Relaxed structures from a DFT study of an adlayer of atomic Co on Al/Co-terminated CoAl(110)

They can include metastable forms and reference structures, such as a clean host or a free molecule. Learned potentials proposed many of the starting structures, and made any amorphous part.

A slab (Al32Co44, net moment 23.8 μB), relaxed in rev-vdW-DF2 with the first 32 atoms held:
76
Lattice="9.8332 0 0 -3.2777 9.2708 0 0 0 22.5" pbc="T T F"
Al 0 0 6
Co 2.458 0 6
Al 4.917 0 6
Co 7.375 0 6
Co -0.819 2.318 6
Al 1.639 2.318 6
Co 4.097 2.318 6
Al 6.555 2.318 6
Al -1.639 4.635 6
Co 0.819 4.635 6
Al 3.278 4.635 6
Co 5.736 4.635 6
Co -2.458 6.953 6
Al 0 6.953 6
Co 2.458 6.953 6
Al 4.917 6.953 6
Co 0.819 1.159 8.007
Al 3.278 1.159 8.007
Co 5.736 1.159 8.007
Al 8.194 1.159 8.007
Al 0 3.477 8.007
Co 2.458 3.477 8.007
Al 4.917 3.477 8.007
Co 7.375 3.477 8.007
Co -0.819 5.794 8.007
Al 1.639 5.794 8.007
Co 4.097 5.794 8.007
Al 6.555 5.794 8.007
Al -1.639 8.112 8.007
Co 0.819 8.112 8.007
Al 3.278 8.112 8.007
Co 5.736 8.112 8.007
Co 2.468 0.022 10.009
Co -0.816 2.308 9.969
Al 1.666 2.339 10.014
Al 6.532 2.299 10.014
Co 5.727 4.614 10.011
Al 8.195 4.626 9.956
Co 0.829 4.658 10.009
Co -2.455 6.943 9.969
Al 4.893 6.934 10.014
Al 0.027 6.975 10.014
Co 4.088 9.249 10.011
Al 6.556 9.261 9.956
Al 4.913 0.012 10.082
Co 4.094 2.328 10.069
Al 3.274 4.648 10.082
Co 2.455 6.963 10.069
Co 0.852 1.099 11.946
Al 8.229 1.159 11.943
Al -0.01 3.425 11.937
Co -0.787 5.734 11.946
Al 6.59 5.795 11.943
Al -1.649 8.061 11.937
Co 7.389 3.471 11.959
Co 5.75 8.107 11.959
Co 5.783 1.226 12.122
Co 2.397 3.466 12.12
Co 4.144 5.862 12.122
Co 0.758 8.101 12.12
Al 3.336 1.18 12.214
Al 4.851 3.519 12.169
Al 1.697 5.816 12.214
Al 3.212 8.155 12.169
Co 9.672 0.127 13.908
Co 1.39 2.147 13.895
Co 8.033 4.763 13.908
Co -0.249 6.782 13.895
Co 7.3 0.516 13.992
Co 8.843 2.448 13.999
Co 6.505 2.802 13.97
Co 0.542 4.442 13.959
Co 5.661 5.151 13.992
Co 7.205 7.083 13.999
Co 4.866 7.438 13.97
Co -1.097 9.078 13.959

A slab (Al32Co44, net moment 23.8 μB), relaxed in rev-vdW-DF2 with the first 32 atoms held:
76
Lattice="9.8332 0 0 -3.2777 9.2708 0 0 0 22.5" pbc="T T F"
Al 0 0 6
Co 2.458 0 6
Al 4.917 0 6
Co 7.375 0 6
Co -0.819 2.318 6
Al 1.639 2.318 6
Co 4.097 2.318 6
Al 6.555 2.318 6
Al -1.639 4.635 6
Co 0.819 4.635 6
Al 3.278 4.635 6
Co 5.736 4.635 6
Co -2.458 6.953 6
Al 0 6.953 6
Co 2.458 6.953 6
Al 4.917 6.953 6
Co 0.819 1.159 8.007
Al 3.278 1.159 8.007
Co 5.736 1.159 8.007
Al 8.194 1.159 8.007
Al 0 3.477 8.007
Co 2.458 3.477 8.007
Al 4.917 3.477 8.007
Co 7.375 3.477 8.007
Co -0.819 5.794 8.007
Al 1.639 5.794 8.007
Co 4.097 5.794 8.007
Al 6.555 5.794 8.007
Al -1.639 8.112 8.007
Co 0.819 8.112 8.007
Al 3.278 8.112 8.007
Co 5.736 8.112 8.007
Al 0.019 0.028 10.006
Co 2.474 0.012 10.016
Al 4.912 0.002 10.008
Co -0.813 2.337 10.016
Al 1.642 2.322 10.036
Co 4.111 2.308 10.035
Al 6.553 2.322 10.008
Al -1.636 4.631 10.008
Co 0.806 4.645 10.035
Al 3.274 4.631 10.036
Co 5.73 4.616 10.016
Co 2.442 6.941 10.016
Al 4.897 6.925 10.006
Al 0.005 6.952 10.008
Co 7.367 6.959 9.983
Co 4.105 9.265 9.983
Al 8.195 1.147 11.954
Co 5.736 1.159 12.028
Co 2.458 3.477 11.958
Co -0.82 5.794 12.028
Al 6.554 5.806 11.954
Al -1.65 8.109 11.954
Al 3.289 8.115 11.954
Co 5.736 8.112 11.976
Co 0.831 1.175 12.116
Al 3.267 1.204 12.148
Al 0.046 3.482 12.148
Al 4.87 3.471 12.148
Co 7.375 3.477 12.051
Al 1.65 5.749 12.148
Co 4.085 5.778 12.116
Co 0.819 8.112 12.051
Co 4.97 7.03 13.908
Co 6.501 9.195 13.908
Co 7.353 0.016 13.954
Co 4.876 0.08 13.951
Co 8.773 2.199 13.965
Co 6.466 2.329 13.951
Co -1.55 4.624 13.951
Co 5.976 4.754 13.966
Co -2.436 6.938 13.954
Co 0.04 6.873 13.951
Co 2.489 7.22 13.965
Co -0.851 9.005 13.964

A slab (Al32Co44, net moment 24.1 μB), relaxed in rev-vdW-DF2 with the first 32 atoms held:
76
Lattice="9.8332 0 0 -3.2777 9.2708 0 0 0 22.5" pbc="T T F"
Al 0 0 6
Co 2.458 0 6
Al 4.917 0 6
Co 7.375 0 6
Co -0.819 2.318 6
Al 1.639 2.318 6
Co 4.097 2.318 6
Al 6.555 2.318 6
Al -1.639 4.635 6
Co 0.819 4.635 6
Al 3.278 4.635 6
Co 5.736 4.635 6
Co -2.458 6.953 6
Al 0 6.953 6
Co 2.458 6.953 6
Al 4.917 6.953 6
Co 0.819 1.159 8.007
Al 3.278 1.159 8.007
Co 5.736 1.159 8.007
Al 8.194 1.159 8.007
Al 0 3.477 8.007
Co 2.458 3.477 8.007
Al 4.917 3.477 8.007
Co 7.375 3.477 8.007
Co -0.819 5.794 8.007
Al 1.639 5.794 8.007
Co 4.097 5.794 8.007
Al 6.555 5.794 8.007
Al -1.639 8.112 8.007
Co 0.819 8.112 8.007
Al 3.278 8.112 8.007
Co 5.736 8.112 8.007
Co 2.447 0.008 9.997
Al 1.632 2.322 9.97
Co 4.086 2.326 9.997
Al 6.544 2.289 10.018
Co 8.998 2.294 10.014
Al -1.631 4.63 9.966
Co 5.747 4.627 9.994
Co 0.836 4.658 10.014
Al 3.289 4.664 10.019
Co -2.447 6.945 9.994
Al 0.024 6.973 10.018
Al 4.912 6.956 10.045
Al 1.643 9.268 10.048
Al 6.532 9.251 10.019
Co 2.465 6.963 10.057
Co 4.09 9.261 10.057
Al 3.291 1.15 12.002
Co 0.812 1.179 11.975
Al 0.003 3.475 11.957
Co 2.437 3.477 11.975
Al 4.92 3.481 11.996
Co 7.403 3.477 11.969
Co -0.81 5.768 11.969
Al 6.546 5.801 11.991
Al -1.642 8.107 11.996
Co 5.73 1.174 12.095
Co 4.105 5.786 12.093
Co 0.803 8.113 12.095
Co 5.746 8.107 12.093
Al 8.155 1.104 12.175
Al 1.677 5.85 12.175
Al 3.274 8.114 12.193
Co 0.167 0.124 13.907
Co 1.711 2.267 13.919
Co 6.625 2.536 13.906
Co 3.216 4.436 13.907
Co 8.132 4.679 13.916
Co -0.182 6.814 13.906
Co 4.157 2.293 13.953
Co -0.723 2.442 13.985
Co 0.735 4.503 13.985
Co 5.684 4.69 13.953
Co 7.306 6.984 13.953
Co -0.776 9.223 13.953

A slab (Al32Co44, net moment 24.9 μB), relaxed in rev-vdW-DF2 with the first 32 atoms held:
76
Lattice="9.8332 0 0 -3.2777 9.2708 0 0 0 22.5" pbc="T T F"
Al 0 0 6
Co 2.458 0 6
Al 4.917 0 6
Co 7.375 0 6
Co -0.819 2.318 6
Al 1.639 2.318 6
Co 4.097 2.318 6
Al 6.555 2.318 6
Al -1.639 4.635 6
Co 0.819 4.635 6
Al 3.278 4.635 6
Co 5.736 4.635 6
Co -2.458 6.953 6
Al 0 6.953 6
Co 2.458 6.953 6
Al 4.917 6.953 6
Co 0.819 1.159 8.007
Al 3.278 1.159 8.007
Co 5.736 1.159 8.007
Al 8.194 1.159 8.007
Al 0 3.477 8.007
Co 2.458 3.477 8.007
Al 4.917 3.477 8.007
Co 7.375 3.477 8.007
Co -0.819 5.794 8.007
Al 1.639 5.794 8.007
Co 4.097 5.794 8.007
Al 6.555 5.794 8.007
Al -1.639 8.112 8.007
Co 0.819 8.112 8.007
Al 3.278 8.112 8.007
Co 5.736 8.112 8.007
Co 2.459 0.022 10.012
Al 9.828 0.003 9.998
Al 1.638 2.317 10.005
Co 4.083 2.324 10.044
Al 6.54 2.292 10.008
Co 9.001 2.302 10.011
Al -1.63 4.633 9.957
Al 3.281 4.643 10.019
Co 5.731 4.615 10.008
Co 0.833 4.656 10.011
Co -2.455 6.949 9.978
Al 4.907 6.947 10.003
Al 0.024 6.977 10.013
Co 4.101 9.255 10.04
Al 4.917 0.003 10.052
Co 2.466 6.959 10.057
Al -1.652 8.088 11.945
Co 0.817 1.146 12.035
Co 5.768 1.191 12.04
Al 0.006 3.473 11.954
Co 2.444 3.49 12.031
Co 7.394 3.482 11.95
Co -0.814 5.77 11.969
Al 6.566 5.783 11.952
Co 5.727 8.097 12.006
Al 8.168 1.114 12.13
Al 4.895 3.437 12.128
Co 4.115 5.804 12.064
Al 1.674 5.859 12.144
Co 0.787 8.125 12.098
Al 3.328 1.168 12.155
Al 3.245 8.14 12.181
Co 6.748 2.576 13.901
Co -1.637 4.634 13.916
Co 3.263 4.577 13.909
Co -0.125 6.798 13.906
Co 7.361 6.917 13.94
Co -1.066 9.143 13.948
Co 1.71 2.257 13.953
Co -0.647 2.366 13.971
Co 0.801 4.51 13.961
Co 5.727 4.785 13.958
Co 5.036 7.008 13.965
Co 6.474 9.262 13.951

A slab (Al32Co46, net moment 29.1 μB), relaxed in rev-vdW-DF2 with the first 32 atoms held:
78
Lattice="9.8332 0 0 -3.2777 9.2708 0 0 0 22.5" pbc="T T F"
Al 0 0 6
Co 2.458 0 6
Al 4.917 0 6
Co 7.375 0 6
Co -0.819 2.318 6
Al 1.639 2.318 6
Co 4.097 2.318 6
Al 6.555 2.318 6
Al -1.639 4.635 6
Co 0.819 4.635 6
Al 3.278 4.635 6
Co 5.736 4.635 6
Co -2.458 6.953 6
Al 0 6.953 6
Co 2.458 6.953 6
Al 4.917 6.953 6
Co 0.819 1.159 8.007
Al 3.278 1.159 8.007
Co 5.736 1.159 8.007
Al 8.194 1.159 8.007
Al 0 3.477 8.007
Co 2.458 3.477 8.007
Al 4.917 3.477 8.007
Co 7.375 3.477 8.007
Co -0.819 5.794 8.007
Al 1.639 5.794 8.007
Co 4.097 5.794 8.007
Al 6.555 5.794 8.007
Al -1.639 8.112 8.007
Co 0.819 8.112 8.007
Al 3.278 8.112 8.007
Co 5.736 8.112 8.007
Co 2.452 0.002 9.999
Al 9.824 0.006 9.995
Co -0.808 2.334 10.023
Al 1.639 2.331 10.008
Co 4.103 2.316 9.999
Al 6.564 2.312 9.995
Al -1.626 4.64 10.008
Al 3.274 4.638 10.017
Co 5.74 4.63 9.999
Al 4.904 6.949 10.008
Al 0.004 6.95 10.017
Co 7.371 6.958 9.999
Al 1.639 9.258 10.009
Co 4.085 9.255 10.022
Co 0.826 4.644 10.062
Co 2.452 6.945 10.062
Co 5.743 1.141 12.02
Co 0.813 1.177 12.019
Al 3.278 1.159 11.983
Al 8.194 1.159 11.985
Al 4.939 3.461 11.999
Co 7.394 3.476 12.019
Al 6.555 5.794 11.982
Al -1.661 8.128 11.999
Co 5.716 8.112 12.02
Al 0.038 3.531 12.145
Co 2.476 3.479 12.057
Co -0.824 5.812 12.057
Co 4.101 5.777 12.057
Co 0.802 8.11 12.057
Al 3.239 8.057 12.145
Al 1.638 5.794 12.194
Co 2.465 0.038 13.957
Co 4.954 0.059 13.96
Co 7.423 0.07 13.985
Co 8.965 2.248 13.985
Co 1.601 2.259 13.96
Co 4.091 2.28 13.957
Co 6.54 2.329 13.956
Co 3.423 4.532 13.975
Co 8.151 4.58 13.96
Co 5.769 4.656 13.957
Co 7.342 6.932 13.956
Co 4.959 7.009 13.96
Co -0.146 7.058 13.975
Co -3.262 9.26 13.956

A slab (Al32Co46, net moment 28.3 μB), relaxed in rev-vdW-DF2 with the first 32 atoms held:
78
Lattice="9.8332 0 0 -3.2777 9.2708 0 0 0 22.5" pbc="T T F"
Al 0 0 6
Co 2.458 0 6
Al 4.917 0 6
Co 7.375 0 6
Co -0.819 2.318 6
Al 1.639 2.318 6
Co 4.097 2.318 6
Al 6.555 2.318 6
Al -1.639 4.635 6
Co 0.819 4.635 6
Al 3.278 4.635 6
Co 5.736 4.635 6
Co -2.458 6.953 6
Al 0 6.953 6
Co 2.458 6.953 6
Al 4.917 6.953 6
Co 0.819 1.159 8.007
Al 3.278 1.159 8.007
Co 5.736 1.159 8.007
Al 8.194 1.159 8.007
Al 0 3.477 8.007
Co 2.458 3.477 8.007
Al 4.917 3.477 8.007
Co 7.375 3.477 8.007
Co -0.819 5.794 8.007
Al 1.639 5.794 8.007
Co 4.097 5.794 8.007
Al 6.555 5.794 8.007
Al -1.639 8.112 8.007
Co 0.819 8.112 8.007
Al 3.278 8.112 8.007
Co 5.736 8.112 8.007
Co 2.455 0.006 9.998
Al 9.828 0.001 9.974
Co -0.819 2.319 9.99
Al 1.652 2.342 10.02
Co 4.1 2.32 10.018
Al 6.548 2.314 10
Al -1.637 4.637 9.994
Co 5.737 4.627 10.006
Co 0.828 4.653 10.029
Al 4.9 6.94 10.023
Co -2.459 6.955 10
Al 0.01 6.954 10.014
Al 1.639 9.263 10.02
Co 4.085 9.255 10.022
Al 3.275 4.642 10.059
Co 2.454 6.952 10.063
Co 0.793 1.137 11.984
Al 3.253 1.147 12.006
Co 5.73 1.167 12.042
Al 8.182 1.173 11.977
Al -0.014 3.452 11.981
Co 7.358 3.482 12.01
Co -0.801 5.782 12.027
Al 6.573 5.813 11.997
Al -1.637 8.109 11.992
Co 5.739 8.146 11.993
Co 2.446 3.48 12.132
Al 4.885 3.495 12.057
Co 4.144 5.816 12.099
Co 0.81 8.102 12.067
Al 1.693 5.797 12.184
Al 3.256 8.08 12.167
Co 0.036 0.025 13.948
Co 1.581 2.18 13.932
Co 5.067 7.134 13.931
Co 4.94 0.044 13.959
Co 7.406 0.184 13.997
Co 4.046 2.204 13.982
Co 8.953 2.301 13.981
Co 6.494 2.426 13.963
Co 0.631 4.449 14
Co 8.126 4.632 13.952
Co 5.761 4.746 13.972
Co -0.028 6.867 13.961
Co -2.399 6.968 13.986
Co -0.797 9.182 13.986

A slab (Al32Co46, net moment 29.2 μB), relaxed in rev-vdW-DF2 with the first 32 atoms held:
78
Lattice="9.8332 0 0 -3.2777 9.2708 0 0 0 22.5" pbc="T T F"
Al 0 0 6
Co 2.458 0 6
Al 4.917 0 6
Co 7.375 0 6
Co -0.819 2.318 6
Al 1.639 2.318 6
Co 4.097 2.318 6
Al 6.555 2.318 6
Al -1.639 4.635 6
Co 0.819 4.635 6
Al 3.278 4.635 6
Co 5.736 4.635 6
Co -2.458 6.953 6
Al 0 6.953 6
Co 2.458 6.953 6
Al 4.917 6.953 6
Co 0.819 1.159 8.007
Al 3.278 1.159 8.007
Co 5.736 1.159 8.007
Al 8.194 1.159 8.007
Al 0 3.477 8.007
Co 2.458 3.477 8.007
Al 4.917 3.477 8.007
Co 7.375 3.477 8.007
Co -0.819 5.794 8.007
Al 1.639 5.794 8.007
Co 4.097 5.794 8.007
Al 6.555 5.794 8.007
Al -1.639 8.112 8.007
Co 0.819 8.112 8.007
Al 3.278 8.112 8.007
Co 5.736 8.112 8.007
Al 0 0 9.988
Co 2.465 0.013 10.019
Al 4.917 0 10.023
Co -0.819 2.318 9.995
Al 1.646 2.323 10.006
Al 6.548 2.313 10.006
Al -1.639 4.635 9.988
Co 0.826 4.649 10.019
Al 3.278 4.636 10.023
Co 5.729 4.622 10.019
Al 4.909 6.948 10.006
Co -2.458 6.953 9.995
Al 0.007 6.958 10.006
Co 4.09 9.258 10.019
Co 4.097 2.318 10.056
Co 2.458 6.953 10.056
Co 0.82 1.151 12.009
Al 8.204 1.164 11.986
Al -0.009 3.471 11.986
Co 7.374 3.485 12.008
Co -0.818 5.786 12.009
Al 6.565 5.8 11.986
Al -1.648 8.107 11.986
Co 5.735 8.12 12.008
Co 5.756 1.15 12.057
Al 3.296 1.197 12.136
Al 4.898 3.438 12.136
Co 2.439 3.486 12.057
Al 1.658 5.832 12.136
Co 4.117 5.785 12.057
Co 0.8 8.121 12.057
Al 3.259 8.074 12.136
Co 4.917 -0.001 13.916
Co 3.278 4.635 13.916
Co 0 0 13.957
Co 7.399 0.126 13.978
Co 1.591 2.208 13.956
Co -0.819 2.317 13.974
Co 6.604 2.428 13.956
Co 0.794 4.51 13.978
Co -1.639 4.635 13.957
Co 5.76 4.761 13.978
Co -0.048 6.843 13.956
Co -2.458 6.953 13.974
Co 4.965 7.063 13.956
Co -0.845 9.145 13.978

A slab (Al32Co48, net moment 33 μB), relaxed in rev-vdW-DF2 with the first 32 atoms held:
80
Lattice="9.8332 0 0 -3.2777 9.2708 0 0 0 22.5" pbc="T T F"
Al 0 0 6
Co 2.458 0 6
Al 4.917 0 6
Co 7.375 0 6
Co -0.819 2.318 6
Al 1.639 2.318 6
Co 4.097 2.318 6
Al 6.555 2.318 6
Al -1.639 4.635 6
Co 0.819 4.635 6
Al 3.278 4.635 6
Co 5.736 4.635 6
Co -2.458 6.953 6
Al 0 6.953 6
Co 2.458 6.953 6
Al 4.917 6.953 6
Co 0.819 1.159 8.007
Al 3.278 1.159 8.007
Co 5.736 1.159 8.007
Al 8.194 1.159 8.007
Al 0 3.477 8.007
Co 2.458 3.477 8.007
Al 4.917 3.477 8.007
Co 7.375 3.477 8.007
Co -0.819 5.794 8.007
Al 1.639 5.794 8.007
Co 4.097 5.794 8.007
Al 6.555 5.794 8.007
Al -1.639 8.112 8.007
Co 0.819 8.112 8.007
Al 3.278 8.112 8.007
Co 5.736 8.112 8.007
Al 0 0 10.013
Co 2.458 0 10.017
Al 4.916 0 10.013
Co 7.375 0 10.017
Co -0.819 2.318 10.016
Al 1.639 2.318 10.013
Co 4.097 2.318 10.016
Al 6.555 2.318 10.013
Al -1.639 4.636 10.013
Co 0.82 4.635 10.016
Al 3.277 4.635 10.013
Co 5.736 4.635 10.016
Co -2.458 6.953 10.016
Al 0 6.953 10.013
Co 2.458 6.953 10.016
Al 4.916 6.953 10.013
Al 3.278 1.159 12.034
Al 8.194 1.159 12.033
Al 0 3.477 12.033
Al 4.917 3.476 12.033
Al 1.639 5.794 12.033
Al 6.555 5.794 12.033
Al -1.639 8.112 12.033
Al 3.277 8.112 12.032
Co 0.819 1.159 12.051
Co 5.736 1.159 12.051
Co 2.458 3.476 12.051
Co 7.375 3.477 12.051
Co -0.82 5.794 12.051
Co 4.097 5.794 12.051
Co 0.819 8.112 12.051
Co 5.736 8.112 12.051
Co 4.917 -0.001 13.988
Co 7.375 0 14.005
Co -0.818 2.316 14.004
Co 1.64 2.316 13.99
Co 4.098 2.318 14.005
Co 6.556 2.317 13.988
Co -1.638 4.634 13.988
Co 0.821 4.634 14.004
Co 3.279 4.635 13.988
Co 5.738 4.635 14.005
Co -2.457 6.951 14.005
Co 0.001 6.952 13.988
Co 2.46 6.952 14.005
Co 4.918 6.953 13.988
Co -3.277 9.27 13.988
Co -0.819 9.269 14.005

A slab (Al32Co48, net moment 33 μB), relaxed in rev-vdW-DF2 with the first 32 atoms held:
80
Lattice="9.8332 0 0 -3.2777 9.2708 0 0 0 22.5" pbc="T T F"
Al 0 0 6
Co 2.458 0 6
Al 4.917 0 6
Co 7.375 0 6
Co -0.819 2.318 6
Al 1.639 2.318 6
Co 4.097 2.318 6
Al 6.555 2.318 6
Al -1.639 4.635 6
Co 0.819 4.635 6
Al 3.278 4.635 6
Co 5.736 4.635 6
Co -2.458 6.953 6
Al 0 6.953 6
Co 2.458 6.953 6
Al 4.917 6.953 6
Co 0.819 1.159 8.007
Al 3.278 1.159 8.007
Co 5.736 1.159 8.007
Al 8.194 1.159 8.007
Al 0 3.477 8.007
Co 2.458 3.477 8.007
Al 4.917 3.477 8.007
Co 7.375 3.477 8.007
Co -0.819 5.794 8.007
Al 1.639 5.794 8.007
Co 4.097 5.794 8.007
Al 6.555 5.794 8.007
Al -1.639 8.112 8.007
Co 0.819 8.112 8.007
Al 3.278 8.112 8.007
Co 5.736 8.112 8.007
Al 0 0 10.012
Co 2.458 0 10.016
Al 4.917 0 10.012
Co 7.375 0 10.016
Co -0.819 2.318 10.016
Al 1.639 2.318 10.012
Co 4.097 2.318 10.016
Al 6.556 2.318 10.012
Al -1.639 4.636 10.012
Co 0.82 4.636 10.016
Al 3.278 4.635 10.012
Co 5.736 4.635 10.016
Co -2.458 6.953 10.016
Al 0 6.953 10.012
Co 2.459 6.953 10.016
Al 4.917 6.953 10.012
Co 0.82 1.159 12.05
Al 3.278 1.159 12.033
Co 5.736 1.159 12.05
Al 8.195 1.159 12.033
Al 0.001 3.477 12.033
Co 2.459 3.477 12.05
Al 4.917 3.477 12.033
Co 7.375 3.477 12.05
Co -0.819 5.794 12.05
Al 1.639 5.795 12.034
Co 4.098 5.795 12.05
Al 6.556 5.794 12.034
Al -1.638 8.112 12.033
Co 0.82 8.113 12.05
Al 3.278 8.113 12.033
Co 5.736 8.112 12.05
Co -0.816 2.316 14.004
Co 1.642 2.317 13.985
Co 4.1 2.316 14.004
Co 6.559 2.316 13.985
Co -1.636 4.634 13.986
Co 0.822 4.634 14.004
Co 3.28 4.634 13.986
Co 5.739 4.633 14.005
Co -2.455 6.951 14.004
Co 0.003 6.952 13.985
Co 2.462 6.952 14.004
Co 4.92 6.951 13.985
Co -3.275 9.269 13.986
Co -0.816 9.269 14.004
Co 1.641 9.27 13.985
Co 4.1 9.269 14.005

A slab (Al32Co48, net moment 33 μB), relaxed in rev-vdW-DF2 with the first 32 atoms held:
80
Lattice="9.8332 0 0 -3.2777 9.2708 0 0 0 22.5" pbc="T T F"
Al 0 0 6
Co 2.458 0 6
Al 4.917 0 6
Co 7.375 0 6
Co -0.819 2.318 6
Al 1.639 2.318 6
Co 4.097 2.318 6
Al 6.555 2.318 6
Al -1.639 4.635 6
Co 0.819 4.635 6
Al 3.278 4.635 6
Co 5.736 4.635 6
Co -2.458 6.953 6
Al 0 6.953 6
Co 2.458 6.953 6
Al 4.917 6.953 6
Co 0.819 1.159 8.007
Al 3.278 1.159 8.007
Co 5.736 1.159 8.007
Al 8.194 1.159 8.007
Al 0 3.477 8.007
Co 2.458 3.477 8.007
Al 4.917 3.477 8.007
Co 7.375 3.477 8.007
Co -0.819 5.794 8.007
Al 1.639 5.794 8.007
Co 4.097 5.794 8.007
Al 6.555 5.794 8.007
Al -1.639 8.112 8.007
Co 0.819 8.112 8.007
Al 3.278 8.112 8.007
Co 5.736 8.112 8.007
Al 0 0 10.012
Co 2.458 0 10.015
Al 4.916 0 10.012
Co 7.374 0 10.015
Co -0.82 2.318 10.016
Al 1.638 2.318 10.012
Co 4.097 2.318 10.016
Al 6.555 2.318 10.013
Al -1.638 4.636 10.013
Co 0.82 4.636 10.016
Al 3.278 4.635 10.012
Co 5.736 4.636 10.016
Co -2.458 6.953 10.015
Al 0.001 6.953 10.012
Co 2.459 6.953 10.015
Al 4.917 6.953 10.012
Co 0.817 1.158 12.047
Al 3.275 1.158 12.031
Co 5.733 1.157 12.047
Al 8.192 1.158 12.031
Al 0 3.476 12.032
Co 2.458 3.477 12.049
Al 4.917 3.476 12.032
Co 7.375 3.477 12.049
Co -0.817 5.796 12.048
Al 1.641 5.795 12.031
Co 4.1 5.796 12.048
Al 6.558 5.795 12.031
Al -1.639 8.112 12.03
Co 0.819 8.112 12.049
Al 3.278 8.112 12.03
Co 5.736 8.112 12.049
Co 1.639 2.313 13.983
Co 4.098 2.313 14.001
Co 6.556 2.313 13.983
Co 9.014 2.314 14.001
Co -1.636 4.637 13.983
Co 0.822 4.636 14.001
Co 3.281 4.638 13.983
Co 5.74 4.635 14.001
Co -2.457 6.955 14.002
Co 0.001 6.954 13.983
Co 2.458 6.956 14.002
Co 4.918 6.954 13.983
Co -3.275 9.268 13.983
Co -0.815 9.265 14.002
Co 1.641 9.268 13.983
Co 4.101 9.266 14.002

A slab (Al32Co49, net moment 31.7 μB), relaxed in rev-vdW-DF2 with the first 32 atoms held:
81
Lattice="9.8332 0 0 -3.2777 9.2708 0 0 0 22.5" pbc="T T F"
Al 0 0 6
Co 2.458 0 6
Al 4.917 0 6
Co 7.375 0 6
Co -0.819 2.318 6
Al 1.639 2.318 6
Co 4.097 2.318 6
Al 6.555 2.318 6
Al -1.639 4.635 6
Co 0.819 4.635 6
Al 3.278 4.635 6
Co 5.736 4.635 6
Co -2.458 6.953 6
Al 0 6.953 6
Co 2.458 6.953 6
Al 4.917 6.953 6
Co 0.819 1.159 8.007
Al 3.278 1.159 8.007
Co 5.736 1.159 8.007
Al 8.194 1.159 8.007
Al 0 3.477 8.007
Co 2.458 3.477 8.007
Al 4.917 3.477 8.007
Co 7.375 3.477 8.007
Co -0.819 5.794 8.007
Al 1.639 5.794 8.007
Co 4.097 5.794 8.007
Al 6.555 5.794 8.007
Al -1.639 8.112 8.007
Co 0.819 8.112 8.007
Al 3.278 8.112 8.007
Co 5.736 8.112 8.007
Al 0 0.009 9.985
Al 1.63 2.315 9.985
Co 4.088 2.317 10
Al 6.545 2.309 9.984
Co 9.003 2.326 9.999
Al -1.634 4.649 9.985
Co 0.829 4.643 10.042
Al 3.275 4.646 10.045
Co 5.73 4.64 10.003
Al 0.014 6.942 10.022
Co -2.461 6.962 10
Al 4.906 6.952 10.044
Co -0.816 9.268 9.995
Al 1.654 9.261 10.021
Co 4.092 9.26 10.04
Co 2.467 6.946 10.087
Co 7.326 3.511 11.944
Al 3.289 1.123 12.008
Co 0.801 1.17 11.991
Co 5.734 1.186 12.017
Al 8.178 1.199 12.023
Co 2.395 3.419 12.007
Al -0.043 3.477 12.026
Al 4.896 3.46 12.022
Co -0.844 5.788 12.02
Al 6.566 5.82 12.023
Al -1.602 8.114 12.01
Co 0.823 8.108 11.99
Co 5.766 8.192 12.004
Co 4.132 5.771 12.126
Al 1.657 5.77 12.239
Al 3.305 8.104 12.236
Co 1.938 1.881 13.988
Co 4.36 2.088 14.016
Co 6.852 2.367 13.955
Co 3.332 4.143 13.987
Co 8.245 4.331 13.958
Co 5.777 4.604 14.002
Co -2.143 6.781 14.02
Co 5.416 7.07 13.988
Co -2.772 9.129 13.989
Co 7.976 0.041 14.15
Co -0.506 2.087 14.075
Co 1.548 7.588 14.134
Co -0.357 8.949 14.069
Co 5.712 0.305 14.225
Co 0.984 4.039 14.153
Co -0.02 6.082 14.232
Co 3.348 6.34 14.333

A slab (Al32Co49, net moment 35.4 μB), relaxed in rev-vdW-DF2 with the first 32 atoms held:
81
Lattice="9.8332 0 0 -3.2777 9.2708 0 0 0 22.5" pbc="T T F"
Al 0 0 6
Co 2.458 0 6
Al 4.917 0 6
Co 7.375 0 6
Co -0.819 2.318 6
Al 1.639 2.318 6
Co 4.097 2.318 6
Al 6.555 2.318 6
Al -1.639 4.635 6
Co 0.819 4.635 6
Al 3.278 4.635 6
Co 5.736 4.635 6
Co -2.458 6.953 6
Al 0 6.953 6
Co 2.458 6.953 6
Al 4.917 6.953 6
Co 0.819 1.159 8.007
Al 3.278 1.159 8.007
Co 5.736 1.159 8.007
Al 8.194 1.159 8.007
Al 0 3.477 8.007
Co 2.458 3.477 8.007
Al 4.917 3.477 8.007
Co 7.375 3.477 8.007
Co -0.819 5.794 8.007
Al 1.639 5.794 8.007
Co 4.097 5.794 8.007
Al 6.555 5.794 8.007
Al -1.639 8.112 8.007
Co 0.819 8.112 8.007
Al 3.278 8.112 8.007
Co 5.736 8.112 8.007
Co 2.456 0.003 10.02
Al 4.917 0.004 10.011
Co 7.379 0.006 10.028
Al 9.828 0.003 10.026
Al 1.638 2.314 10.011
Co 4.099 2.315 10.02
Al 6.56 2.314 10.026
Co 9.009 2.312 10.028
Co 0.823 4.64 9.997
Al 3.284 4.631 10.002
Co 5.739 4.635 10.02
Al 8.191 4.633 10.011
Co 2.455 6.949 9.997
Al -0.007 6.958 10.002
Al 4.92 6.955 10.011
Co 7.371 6.954 10.02
Al 3.278 1.159 12.044
Al 0.024 3.51 11.982
Co 2.477 3.482 12.035
Al 4.938 3.461 12.035
Co -0.821 5.814 12.035
Al 1.639 5.794 11.998
Co 4.098 5.775 12.036
Al 6.555 5.794 12.045
Al -1.661 8.127 12.035
Co 0.8 8.107 12.035
Al 3.254 8.078 11.982
Co 5.747 1.143 12.067
Co 0.808 1.174 12.067
Al 8.194 1.159 12.136
Co 7.393 3.471 12.067
Co 5.718 8.117 12.067
Co 2.389 0.022 14.016
Co 1.706 2.348 13.985
Co 4.164 2.297 14.015
Co 3.303 4.617 13.977
Co 5.778 4.578 14.016
Co -1.634 4.711 13.986
Co 0.849 4.68 13.986
Co 2.426 6.91 13.986
Co 4.911 6.878 13.986
Co -0.028 6.973 13.977
Co 7.332 7.011 14.016
Co 1.569 9.243 13.986
Co 9.771 0.044 14.059
Co 6.615 2.275 14.058
Co -0.656 2.553 14.056
Co 3.929 9.035 14.056
Co 8.193 1.158 15.482
